Relaxed structures: P-3m1 ZrTe2(0001) on Cm AlGa3N4(010) [wurtzite (11-20)]

12 cells of ZrTe2(0001) on 3 of AlGa3N4(010), with [11-20] along [102]; the film is strained by +4.9% and −2.7% in the plane and −1.2% along its normal. The learned potential PET-MAD placed the film on the substrate, for up to three pairs of terminations. DFT then relaxed up to 6 Å on each side of the interface, with the rest of the substrate held and the rest of the film rigid, and the same atoms of each slab alone.

The interface (36 Al, 108 Ga, 144 N, 48 Te and 24 Zr atoms), relaxed in r2SCAN+rVV10:
360
Lattice="5.4764 10.2742 0 -10.9499 10.2742 0 0 0 44.8" pbc="T T F"
N -4.572 5.853 7.221
N 0.904 5.853 7.221
N -8.238 8.364 7.234
N -2.763 8.364 7.234
N 2.712 8.364 7.234
N -10.073 10.92 7.178
N -4.597 10.92 7.178
N 0.878 10.92 7.178
N -4.571 16.127 7.221
N -2.72 3.216 7.287
N -8.194 13.491 7.287
N -2.719 13.491 7.287
Ga 1.083 2.449 7.443
Ga -2.937 5.029 7.428
Ga 2.538 5.029 7.428
Ga -8.393 10.172 7.431
Ga -2.918 10.172 7.431
Ga 2.558 10.172 7.431
Ga -4.392 12.723 7.443
Ga 1.083 12.723 7.443
Ga -2.937 15.303 7.428
Al -4.382 7.612 7.462
Al 1.093 7.612 7.462
Al -4.381 17.886 7.462
Ga -5.489 5.155 8.747
Ga -0.014 5.155 8.747
Ga -5.5 10.276 8.747
Ga -0.024 10.276 8.747
Ga 5.451 10.276 8.747
Ga -5.488 15.429 8.747
Al -1.81 2.589 8.779
N -0.04 3.203 8.797
N -1.826 5.781 8.789
Ga -7.281 7.72 8.758
Ga -1.806 7.72 8.758
Ga 3.67 7.72 8.758
N -5.439 8.324 8.812
N 0.037 8.324 8.812
N -7.304 10.965 8.787
N -1.828 10.965 8.787
N 3.647 10.965 8.787
Al -7.285 12.863 8.779
Al -1.809 12.863 8.779
N -5.514 13.478 8.797
N -0.039 13.478 8.797
N -7.3 16.055 8.789
N -1.825 16.055 8.789
N -5.438 18.598 8.812
Ga 0.919 2.582 10.405
N -2.692 3.173 10.386
Ga -2.744 5.136 10.398
Ga 2.731 5.136 10.398
N -4.567 5.814 10.372
N 0.909 5.814 10.372
Al -4.553 7.716 10.404
Al 0.922 7.716 10.404
N -8.237 8.336 10.38
N -2.762 8.336 10.38
N 2.714 8.336 10.38
Ga -8.212 10.288 10.404
Ga -2.737 10.288 10.404
Ga 2.739 10.288 10.404
N -10.05 10.908 10.367
N -4.575 10.908 10.367
N 0.901 10.908 10.367
Ga -4.555 12.856 10.405
Ga 0.92 12.856 10.405
N -8.166 13.447 10.386
N -2.691 13.447 10.386
Ga -2.743 15.41 10.398
N -4.566 16.088 10.372
Al -4.552 17.991 10.404
Ga 0 -0.001 11.961
Al -1.822 2.587 11.961
N -0.035 3.205 11.961
Ga -5.465 5.158 11.961
Ga 0.01 5.158 11.961
N -1.823 5.774 11.961
Ga -7.298 7.718 11.961
Ga -1.823 7.718 11.961
Ga 3.652 7.718 11.961
N -5.434 8.312 11.961
N 0.042 8.312 11.961
Ga -5.475 10.273 11.961
Ga 0.001 10.273 11.961
N -7.291 10.964 11.961
N -1.816 10.964 11.961
N 3.659 10.964 11.961
Al -7.296 12.861 11.961
Al -1.821 12.861 11.961
N -5.509 13.48 11.961
N -0.034 13.48 11.961
Ga -5.464 15.432 11.961
N -7.298 16.049 11.961
N -1.823 16.049 11.961
N -5.433 18.586 11.961
Ga 0.914 2.581 13.542
N -2.697 3.175 13.542
Ga -2.737 5.136 13.542
Ga 2.738 5.136 13.542
N -4.554 5.827 13.542
N 0.921 5.827 13.542
Al -4.559 7.724 13.542
Al 0.916 7.724 13.542
N -8.247 8.342 13.542
N -2.772 8.342 13.542
N 2.704 8.342 13.542
Ga -8.203 10.295 13.542
Ga -2.727 10.295 13.542
Ga 2.748 10.295 13.542
N -10.036 10.912 13.542
N -4.561 10.912 13.542
N 0.915 10.912 13.542
Ga -4.56 12.855 13.542
Ga 0.915 12.855 13.542
N -8.171 13.449 13.542
N -2.696 13.449 13.542
Ga -2.736 15.41 13.542
N -4.553 16.101 13.542
Al -4.558 17.998 13.542
Ga 0 -0.001 15.123
Al -1.822 2.587 15.123
N -0.035 3.205 15.123
Ga -5.465 5.158 15.123
Ga 0.01 5.158 15.123
N -1.823 5.774 15.123
Ga -7.298 7.718 15.123
Ga -1.823 7.718 15.123
Ga 3.652 7.718 15.123
N -5.434 8.312 15.123
N 0.042 8.312 15.123
Ga -5.475 10.273 15.123
Ga 0.001 10.273 15.123
N -7.291 10.964 15.123
N -1.816 10.964 15.123
N 3.659 10.964 15.123
Al -7.296 12.861 15.123
Al -1.821 12.861 15.123
N -5.509 13.48 15.123
N -0.034 13.48 15.123
Ga -5.464 15.432 15.123
N -7.298 16.049 15.123
N -1.823 16.049 15.123
N -5.433 18.586 15.123
Ga 0.914 2.581 16.703
N -2.697 3.175 16.703
Ga -2.737 5.136 16.703
Ga 2.738 5.136 16.703
N -4.554 5.827 16.703
N 0.921 5.827 16.703
Al -4.559 7.724 16.703
Al 0.916 7.724 16.703
N -8.247 8.342 16.703
N -2.772 8.342 16.703
N 2.704 8.342 16.703
Ga -8.203 10.295 16.703
Ga -2.727 10.295 16.703
Ga 2.748 10.295 16.703
N -10.036 10.912 16.703
N -4.561 10.912 16.703
N 0.915 10.912 16.703
Ga -4.56 12.855 16.703
Ga 0.915 12.855 16.703
N -8.171 13.449 16.703
N -2.696 13.449 16.703
Ga -2.736 15.41 16.703
N -4.553 16.101 16.703
Al -4.558 17.998 16.703
Ga 0 -0.001 18.284
Al -1.822 2.587 18.284
N -0.035 3.205 18.284
Ga -5.465 5.158 18.284
Ga 0.01 5.158 18.284
N -1.823 5.774 18.284
Ga -7.298 7.718 18.284
Ga -1.823 7.718 18.284
Ga 3.652 7.718 18.284
N -5.434 8.312 18.284
N 0.042 8.312 18.284
Ga -5.475 10.273 18.284
Ga 0.001 10.273 18.284
N -7.291 10.964 18.284
N -1.816 10.964 18.284
N 3.659 10.964 18.284
Al -7.296 12.861 18.284
Al -1.821 12.861 18.284
N -5.509 13.48 18.284
N -0.034 13.48 18.284
Ga -5.464 15.432 18.284
N -7.298 16.049 18.284
N -1.823 16.049 18.284
N -5.433 18.586 18.284
Ga 0.918 2.584 19.86
N -2.704 3.18 19.853
Ga -2.739 5.137 19.862
N -4.555 5.823 19.865
N 0.925 5.826 19.859
Al -4.559 7.724 19.858
Al 0.92 7.726 19.856
N -8.248 8.349 19.856
N -2.772 8.346 19.855
N 2.706 8.347 19.86
Ga -8.2 10.3 19.866
Ga -2.728 10.299 19.864
Ga 2.748 10.298 19.866
N -10.033 10.917 19.86
N -4.56 10.914 19.864
N 0.917 10.913 19.866
Ga -4.558 12.857 19.862
Ga 0.912 12.856 19.864
N -8.174 13.455 19.863
N -2.698 13.451 19.861
Ga -8.208 15.412 19.869
Ga -2.739 15.409 19.864
N -4.555 16.099 19.866
Al -4.556 17.998 19.858
Ga 0 0.005 21.427
Al -1.821 2.586 21.414
N -0.026 3.205 21.436
Ga -5.484 5.15 21.425
Ga 0.005 5.155 21.417
N -1.832 5.775 21.445
Ga -7.297 7.721 21.417
Ga -1.819 7.722 21.414
Ga 3.661 7.723 21.423
N -5.436 8.314 21.423
N 0.044 8.315 21.423
Ga -5.478 10.275 21.437
Ga -0.004 10.276 21.438
N -7.296 10.962 21.442
N -1.823 10.953 21.44
N 3.654 10.959 21.446
Al -7.283 12.862 21.43
Al -1.817 12.855 21.436
N -5.496 13.48 21.434
N -0.028 13.476 21.438
Ga -5.473 15.429 21.438
N -1.838 16.05 21.445
N -5.431 18.595 21.426
N -7.306 16.053 21.45
Ga 0.949 2.596 23.046
N -2.724 3.192 22.995
Ga -2.774 5.138 23.046
N -4.572 5.828 23.037
N 0.94 5.837 23.014
Al -4.566 7.727 23.032
Al 0.931 7.733 23.025
N -8.263 8.368 23.01
N -2.794 8.35 23.011
N 2.702 8.36 23.028
N -10.017 10.938 23.029
N -4.559 10.922 23.039
Ga -4.535 12.863 23.049
N -8.159 13.467 23.032
N -2.695 13.457 23.023
N -4.564 16.119 23.036
Al -4.552 18.013 23.033
Ga -8.198 10.314 23.071
Ga -2.742 10.305 23.064
Ga 2.729 10.308 23.069
N 0.914 10.921 23.051
Ga 0.902 12.859 23.069
Ga -8.205 15.417 23.076
Ga -2.773 15.405 23.052
Al -1.67 2.519 24.363
Ga -0.145 5.081 24.379
Ga -7.175 7.6 24.375
Ga -1.679 7.603 24.361
Ga 3.807 7.606 24.4
Ga -0.183 10.173 24.441
Ga 5.308 10.194 24.396
Al -7.103 12.792 24.434
Ga -0.186 15.328 24.416
N -0.034 3.261 24.547
N -5.494 8.342 24.51
N 0.004 8.338 24.504
Ga -5.625 10.179 24.452
Al -1.711 12.776 24.483
Ga -5.581 15.357 24.485
N -5.464 18.651 24.522
N -1.85 5.782 24.596
N -7.273 11.012 24.585
N -1.832 10.984 24.581
N 3.667 11.027 24.578
N -5.459 13.526 24.564
N -0.05 13.51 24.582
N -7.307 16.066 24.633
N -1.89 16.061 24.609
Te -4.87 16.566 27.346
Te -8.531 9.73 27.39
Te -4.383 9.771 27.445
Te -2.547 13.189 27.377
Te -6.128 6.316 27.48
Te 1.912 6.294 27.482
Te 3.768 9.721 27.513
Te 1.606 13.147 27.477
Te -6.805 13.173 27.476
Te 0.129 2.864 27.573
Te -2.112 6.326 27.597
Te -0.256 9.767 27.556
Zr -4.705 14.283 29.139
Zr -2.838 17.685 29.117
Zr -10.608 10.799 29.226
Zr -6.538 10.838 29.177
Zr -2.378 10.909 29.213
Zr -0.493 14.3 29.195
Zr -6.991 17.666 29.192
Zr -1.912 4.021 29.302
Zr 2.095 3.998 29.287
Zr -4.183 7.479 29.263
Zr -0.103 7.458 29.298
Zr 1.764 10.885 29.292
Te -6.345 8.561 30.932
Te -4.506 12.016 30.901
Te -6.741 15.382 30.944
Te -2.668 15.394 30.872
Te -4.914 18.747 30.92
Te -1.708 1.683 31.038
Te -4.036 5.158 31.006
Te 1.948 8.543 31.011
Te -2.203 8.646 31.004
Te -8.583 11.935 30.981
Te -0.377 12.028 30.976
Te 0.08 5.151 31.062
Te 0.26 2.835 34.191
Te -6.128 6.26 34.191
Te -2.021 6.26 34.191
Te 2.086 6.26 34.191
Te -8.409 9.684 34.191
Te -4.302 9.684 34.191
Te -0.196 9.684 34.191
Te 3.911 9.684 34.191
Te -6.583 13.109 34.191
Te -2.477 13.109 34.191
Te 1.63 13.109 34.191
Te -4.758 16.534 34.191
Zr -1.828 3.967 35.931
Zr -4.109 7.391 35.931
Zr -0.002 7.391 35.931
Zr -10.496 10.816 35.931
Zr -6.39 10.816 35.931
Zr -2.283 10.816 35.931
Zr 1.823 10.816 35.931
Zr -8.671 14.241 35.931
Zr -4.565 14.241 35.931
Zr -0.458 14.241 35.931
Zr -6.846 17.666 35.931
Zr -2.739 17.666 35.931
Te -1.638 1.659 37.677
Te -3.919 5.084 37.677
Te 0.188 5.084 37.677
Te -6.2 8.509 37.677
Te -2.093 8.509 37.677
Te 2.013 8.509 37.677
Te -8.481 11.934 37.677
Te -4.374 11.934 37.677
Te -0.268 11.934 37.677
Te -6.655 15.358 37.677
Te -2.549 15.358 37.677
Te -4.83 18.783 37.677

The strained slab of P-3m1 ZrTe2(0001) alone (48 Te and 24 Zr atoms), relaxed in r2SCAN+rVV10:
72
Lattice="5.4764 10.2742 0 -10.9499 10.2742 0 0 0 24" pbc="T T F"
Te 0.18 2.88 6.894
Te -6.208 6.308 6.896
Te -2.102 6.306 6.895
Te 2.003 6.306 6.895
Te -8.49 9.731 6.896
Te -4.382 9.73 6.898
Te -0.279 9.731 6.896
Te 3.828 9.732 6.895
Te -6.663 13.155 6.895
Te -2.56 13.154 6.896
Te 1.547 13.156 6.896
Te -4.84 16.581 6.896
Zr -1.912 3.998 8.642
Zr -4.192 7.42 8.646
Zr -0.084 7.422 8.642
Zr -10.577 10.848 8.644
Zr -6.469 10.849 8.642
Zr -2.366 10.844 8.646
Zr 1.74 10.848 8.642
Zr -8.754 14.272 8.641
Zr -4.647 14.275 8.643
Zr -0.545 14.271 8.641
Zr -6.93 17.699 8.641
Zr -2.821 17.7 8.643
Te -1.721 1.704 10.385
Te -4.002 5.127 10.386
Te 0.106 5.129 10.385
Te -6.283 8.553 10.386
Te -2.176 8.552 10.387
Te 1.93 8.553 10.384
Te -8.563 11.979 10.385
Te -4.458 11.978 10.386
Te -0.351 11.979 10.387
Te -6.741 15.405 10.386
Te -2.632 15.402 10.387
Te -4.914 18.828 10.384
Te 0.308 2.823 13.619
Te -6.079 6.248 13.619
Te -1.973 6.248 13.619
Te 2.134 6.248 13.619
Te -8.361 9.672 13.619
Te -4.254 9.672 13.619
Te -0.148 9.672 13.619
Te 3.959 9.672 13.619
Te -6.535 13.097 13.619
Te -2.429 13.097 13.619
Te 1.678 13.097 13.619
Te -4.71 16.522 13.619
Zr -1.78 3.955 15.36
Zr -4.061 7.38 15.36
Zr 0.046 7.38 15.36
Zr -10.448 10.804 15.36
Zr -6.342 10.804 15.36
Zr -2.235 10.804 15.36
Zr 1.871 10.804 15.36
Zr -8.623 14.229 15.36
Zr -4.516 14.229 15.36
Zr -0.41 14.229 15.36
Zr -6.798 17.654 15.36
Zr -2.691 17.654 15.36
Te -1.59 1.647 17.106
Te -3.871 5.072 17.106
Te 0.236 5.072 17.106
Te -6.152 8.497 17.106
Te -2.045 8.497 17.106
Te 2.061 8.497 17.106
Te -8.433 11.922 17.106
Te -4.326 11.922 17.106
Te -0.22 11.922 17.106
Te -6.607 15.346 17.106
Te -2.501 15.346 17.106
Te -4.782 18.771 17.106
